Relaxed structures: Fd-3m LiGa(110) on I-42d ZnSnSb2(100)

3 cells of LiGa(110) on 1 of ZnSnSb2(100), with [001] along [010]; the film is strained by +2.4% and −3.1% in the plane and −0.6% along its normal. The learned potential PET-MAD placed the film on the substrate, for up to three pairs of terminations. DFT then relaxed up to 6 Å on each side of the interface, with the rest of the substrate held and the rest of the film rigid, and the same atoms of each slab alone.

The interface (36 Ga, 36 Li, 28 Sb, 14 Sn and 14 Zn atoms), relaxed in r2SCAN+rVV10:
128
Lattice="6.2872 0 0 0 12.6159 0 0 0 48" pbc="T T F"
Sb 1.197 2.341 6.834
Sb 5.503 4.49 6.876
Sn 3.279 3.416 8.509
Sn 0.525 6.521 8.579
Zn 0.417 0.639 8.666
Zn 2.335 8.564 8.96
Sb 1.504 11.023 9.749
Sb 4.619 7.722 10.002
Sb 4.748 1.572 10.084
Sb 1.657 4.729 10.42
Zn 6.251 3.111 11.622
Sn 6.218 9.465 11.577
Sn 3.087 12.535 11.619
Zn 3.195 6.328 11.707
Sb 4.715 4.731 13.038
Sb 1.404 1.577 13.206
Sb 1.74 7.885 13.206
Sb 4.715 11.039 13.375
Zn 0 0 14.778
Sn 3.144 3.154 14.778
Sn 0 6.308 14.778
Zn 3.144 9.462 14.778
Sb 1.572 11.039 16.182
Sb 4.884 1.577 16.35
Sb 4.547 7.885 16.35
Sb 1.572 4.731 16.518
Sn 3.144 0 17.922
Zn 0 3.154 17.922
Zn 3.144 6.308 17.922
Sn 0 9.462 17.922
Sb 4.715 4.731 19.325
Sb 1.404 1.577 19.494
Sb 1.74 7.885 19.494
Sb 4.715 11.039 19.662
Zn 0 0 21.065
Sn 3.144 3.154 21.065
Sn 0 6.308 21.065
Zn 3.144 9.462 21.065
Sb 1.572 11.039 22.469
Sb 4.884 1.577 22.637
Sb 4.547 7.885 22.637
Sb 1.572 4.731 22.805
Zn 0.037 3.101 24.174
Zn 3.108 6.336 24.21
Sn 0.095 9.401 24.222
Sn 3.216 12.51 24.238
Sb 4.905 4.923 25.465
Sb 1.245 1.298 25.692
Sb 1.727 7.858 25.975
Sb 4.842 10.923 26.061
Sn 3.114 3.139 26.619
Sn 5.624 6.986 27.472
Zn 3.615 9.037 27.613
Zn 0.259 12.402 27.7
Li 0.824 9.606 28.144
Sb 1.629 4.899 28.221
Sb 4.61 1.596 28.309
Li 4.114 11.551 28.899
Li 4.793 8 29.954
Ga 1.274 11.708 29.96
Li 5.945 5.542 30.082
Ga 2.793 9.621 30.052
Ga 2.768 1.226 30.206
Li 4.294 3.445 30.204
Ga 1.222 7.648 30.246
Li 6.248 1.306 30.252
Ga 2.986 5.768 30.335
Ga 1.476 3.438 30.433
Li 2.986 11.755 31.959
Li 1.126 9.776 32.052
Li 2.931 7.709 32.232
Ga 4.512 9.726 32.218
Ga 5.946 11.861 32.156
Ga 4.412 1.306 32.336
Ga 6.004 3.412 32.335
Li 1.28 5.56 32.334
Li 1.383 1.274 32.397
Ga 4.524 5.544 32.399
Ga 5.999 7.636 32.383
Li 2.97 3.471 32.496
Ga 2.841 9.741 34.411
Li 6.041 9.737 34.428
Ga 1.336 11.825 34.404
Li 4.418 11.806 34.367
Ga 2.889 1.315 34.526
Li 6.015 1.263 34.46
Ga 1.289 3.403 34.515
Li 4.504 3.415 34.519
Ga 2.856 5.508 34.513
Li 6.059 5.558 34.516
Ga 1.344 7.637 34.473
Li 4.4 7.652 34.474
Ga 4.445 1.311 36.649
Ga 6.019 3.414 36.65
Ga 4.445 5.516 36.649
Ga 6.019 7.62 36.65
Ga 4.445 9.722 36.649
Ga 6.019 11.825 36.65
Li 1.308 1.313 36.657
Li 2.866 3.414 36.656
Li 1.308 5.518 36.657
Li 2.866 7.62 36.656
Li 1.308 9.724 36.657
Li 2.866 11.825 36.656
Li 6.05 1.315 38.782
Li 4.412 3.418 38.787
Li 6.05 5.52 38.782
Li 4.412 7.623 38.787
Li 6.05 9.726 38.782
Li 4.412 11.829 38.787
Ga 2.842 1.314 38.854
Ga 1.331 3.416 38.852
Ga 2.842 5.519 38.854
Ga 1.331 7.621 38.852
Ga 2.842 9.724 38.854
Ga 1.331 11.827 38.852
Ga 4.534 1.314 40.934
Ga 5.93 3.419 40.942
Ga 4.534 5.519 40.934
Ga 5.93 7.624 40.942
Ga 4.534 9.724 40.934
Ga 5.93 11.829 40.942
Li 1.161 1.317 41.199
Li 3.013 3.418 41.196
Li 1.161 5.522 41.199
Li 3.013 7.624 41.196
Li 1.161 9.728 41.199
Li 3.013 11.829 41.196

The strained slab of Fd-3m LiGa(110) alone (36 Ga and 36 Li atoms), relaxed in r2SCAN+rVV10:
72
Lattice="6.2872 0 0 0 12.6159 0 0 0 25.6" pbc="T T F"
Li 6.197 1.307 7.018
Li 4.305 3.41 7.015
Li 6.195 5.513 7.026
Li 4.302 7.615 7.009
Li 6.196 9.718 7.025
Li 4.302 11.82 7.011
Ga 2.816 1.308 7.403
Ga 1.401 3.41 7.404
Ga 2.815 5.512 7.403
Ga 1.402 7.615 7.405
Ga 2.815 9.718 7.404
Ga 1.402 11.821 7.406
Ga 4.498 1.307 9.425
Ga 6.005 3.409 9.424
Ga 4.497 5.511 9.426
Ga 6.004 7.614 9.422
Ga 4.498 9.717 9.425
Ga 6.004 11.82 9.422
Li 1.268 1.306 9.535
Li 2.949 3.409 9.537
Li 1.27 5.512 9.537
Li 2.95 7.615 9.536
Li 1.268 9.718 9.537
Li 2.95 11.82 9.537
Ga 2.894 1.305 11.693
Li 6.024 1.305 11.689
Ga 1.323 3.408 11.693
Li 4.481 3.408 11.69
Ga 2.894 5.51 11.693
Li 6.024 5.51 11.69
Ga 1.323 7.613 11.692
Li 4.482 7.613 11.69
Ga 2.894 9.715 11.693
Li 6.024 9.715 11.69
Ga 1.323 11.818 11.692
Li 4.482 11.818 11.691
Li 1.328 1.304 13.891
Ga 4.465 1.302 13.883
Li 2.887 3.405 13.89
Ga 6.04 3.406 13.884
Li 1.328 5.51 13.891
Ga 4.465 5.508 13.883
Li 2.887 7.611 13.89
Ga 6.04 7.611 13.884
Li 1.328 9.715 13.891
Ga 4.465 9.713 13.883
Li 2.887 11.816 13.89
Ga 6.04 11.816 13.884
Li 6.07 1.306 16.016
Li 4.433 3.409 16.021
Li 6.07 5.511 16.016
Li 4.433 7.614 16.021
Li 6.07 9.717 16.016
Li 4.433 11.82 16.021
Ga 2.863 1.305 16.088
Ga 1.351 3.407 16.086
Ga 2.863 5.51 16.088
Ga 1.351 7.612 16.086
Ga 2.863 9.715 16.088
Ga 1.351 11.818 16.086
Ga 4.555 1.305 18.169
Ga 5.95 3.41 18.177
Ga 4.555 5.51 18.169
Ga 5.95 7.615 18.177
Ga 4.555 9.715 18.169
Ga 5.95 11.82 18.177
Li 1.182 1.308 18.433
Li 3.033 3.409 18.43
Li 1.182 5.514 18.433
Li 3.033 7.615 18.43
Li 1.182 9.719 18.433
Li 3.033 11.82 18.43
